Relaxed surfaces of MnFe2B2 (Cmmm)

Miller indices refer to the conventional cell with roughly a = 2.9 Å, b = 11.6 Å, c = 2.8 Å. A slab's termination, or an adsorbate's site, needn't be the most stable one. Unless it was free, the lattice is the bulk crystal's, which may come from another functional.

A (010) slab (4 B, 4 Fe and 2 Mn atoms, net moment 14.6 μB), relaxed in r2SCAN with the first 3 atoms held:
10
Lattice="2.8753 0 0 0 2.8948 0 0 0 23.6568" pbc="T T F"
Mn 0 0 11.013
Fe 1.438 1.447 12.644
B 0 0 13.254
Fe 1.438 0 7.252
B 0 1.447 7.717
B 0 0 8.775
Fe 1.438 1.447 9.425
B 0 1.447 14.263
Fe 1.438 0 14.878
Mn 0 1.447 16.558

A (041) slab (12 B, 12 Fe and 6 Mn atoms, net moment 40 μB), relaxed in r2SCAN with the first 10 atoms held:
30
Lattice="2.8948 0 0 1.4474 7.9601 0 0 0 24.9593" pbc="T T F"
B 1.447 5.355 11.116
Fe 1.447 7.522 11.301
Mn 1.447 1.729 11.486
Fe 2.895 3.895 11.67
B 2.895 6.062 11.855
B 1.447 3.278 13.104
Fe 1.447 5.445 13.289
Mn 2.895 7.611 13.474
Fe 2.895 1.818 13.658
B 2.895 3.985 13.843
B 2.895 1.625 7.238
Mn 1.447 5.891 7.423
B 1.447 2.342 7.644
Fe 2.895 3.705 7.602
Fe 1.447 0.215 7.72
B 1.447 7.462 9.101
Fe 2.895 1.648 9.372
Mn 1.447 3.82 9.502
Fe 2.895 5.979 9.653
B 1.447 0.194 9.882
B 1.447 1.186 15.077
Fe 1.447 3.361 15.306
Mn 2.895 5.52 15.457
Fe 1.447 7.692 15.587
B 2.895 1.878 15.858
Fe 1.447 1.165 17.24
B 2.895 6.998 17.315
Fe 1.447 5.635 17.357
Mn 2.895 3.449 17.536
B 1.447 7.715 17.722
